Relaxed structures from a DFT study of these cases:
- the etch step (*Ge)(*Si)(*SiH)SiH + F2(g) → (*Ge)(*SiH)SiHF + *SiF (F2 breaking the Si-Si back bond; Ge in place of one of the site's Si neighbours) on Si(100)-(2×1), with one H on each dimer atom
- the etch step F2(g) → F (on a further Si and a further Si) + F (on its neighbour Si), with the surface's Si-Si parted (the first reaction of F2 near the Si-Si back bond of (*Ge)(*Si)(*SiH)SiH; Ge in place of one of the site's Si neighbours) on Si(100)-(2×1), with one H on each dimer atom

They can include metastable forms and reference structures, such as a clean host or a free molecule. Learned potentials proposed many of the starting structures, and made any amorphous part.

A slab (F2GeH24Si55), relaxed in r2SCAN+rVV10 with the first 32 atoms held:
82
Lattice="10.8715 0 0 0 10.8715 0 0 0 22.5" pbc="T T F"
H 0.806 0.806 6.005
H 6.239 0.804 6
H 1.912 1.912 6.005
H 7.35 1.914 6
H 3.524 3.524 6.005
H 8.957 3.522 6
H 4.63 4.63 6.005
H 10.068 4.632 6
H 0.804 6.239 6
H 6.242 6.242 6.005
H 7.348 7.348 6.005
H 1.914 7.35 6
H 3.522 8.957 6
H 8.959 8.959 6.005
H 4.632 10.068 6
H 10.066 10.066 6.005
Si 0 0 6.928
Si 5.436 0 6.928
Si 2.718 2.718 6.928
Si 8.154 2.718 6.928
Si 0 5.436 6.928
Si 5.436 5.436 6.928
Si 2.718 8.154 6.928
Si 8.154 8.154 6.928
Si 4.077 1.359 8.287
Si 9.513 1.359 8.287
Si 1.359 4.077 8.287
Si 6.795 4.077 8.287
Si 4.077 6.795 8.287
Si 9.513 6.795 8.287
Si 1.359 9.513 8.287
Si 6.795 9.513 8.287
Si 2.723 0.013 9.623
Si 8.129 0.023 9.641
Si 5.451 2.698 9.646
Si 2.695 5.451 9.645
Si 0.029 8.113 9.64
Si 5.422 8.165 9.632
Si 10.85 2.747 9.656
Si 8.184 5.408 9.665
Si 1.359 1.376 10.946
Si 4.051 4.058 10.935
Si 6.774 6.772 10.94
Si 9.508 9.494 10.894
Si 4.099 9.566 10.996
Si 6.799 1.373 11.079
Si 9.546 4.086 11.126
Si 1.369 6.783 11.092
Si 8.166 8.126 12.22
Si 10.849 10.862 12.209
Si 2.734 2.704 12.301
Si 5.382 5.416 12.269
Si 2.724 8.256 12.359
Si 8.138 2.736 12.494
Si 5.451 10.851 12.451
Si 0.054 5.429 12.569
Si 4.197 6.943 13.611
Si 9.531 1.231 13.691
Si 4.017 1.353 13.73
Si 9.431 6.853 13.738
Si 6.895 9.429 13.689
Si 1.264 9.569 13.68
Si 6.682 4.152 13.758
Ge 1.453 3.925 13.925
F 3.111 6.261 14.613
Si 2.194 0.43 14.939
Si 5.97 7.691 14.942
Si 10.364 8.647 14.933
Si 8.65 10.337 14.932
Si 0.417 2.052 14.958
Si 5.089 2.986 15.045
Si 7.627 5.95 14.961
Si 3.061 3.972 15.781
H 5.732 2.363 16.243
H 2.574 0.011 16.319
H 5.527 8.098 16.306
H 10.767 8.292 16.324
H 8.258 10.729 16.317
H 0.027 2.382 16.36
H 7.996 5.586 16.361
H 2.538 2.864 16.639
F 3.174 5.174 16.832
